Relaxed crystal structures

NaMn(CO3)2 (P-1), relaxed in r2SCAN+U:
{"group": "P-1", "cell": {"a": 4.626, "b": 4.785, "c": 5.907, "alpha": 91.31, "beta": 111.52, "gamma": 118.05}, "sites": [["Na", "1a", 0, 0, 0], ["Mn", "1g", 0, 0.5, 0.5], ["C", "2i", 0.4832, 0.2518, 0.7162], ["O", "2i", 0.223, 0.2888, 0.7173], ["O", "2i", 0.2378, 0.4968, 0.2889], ["O", "2i", 0.4672, 0.9839, 0.7325]]}
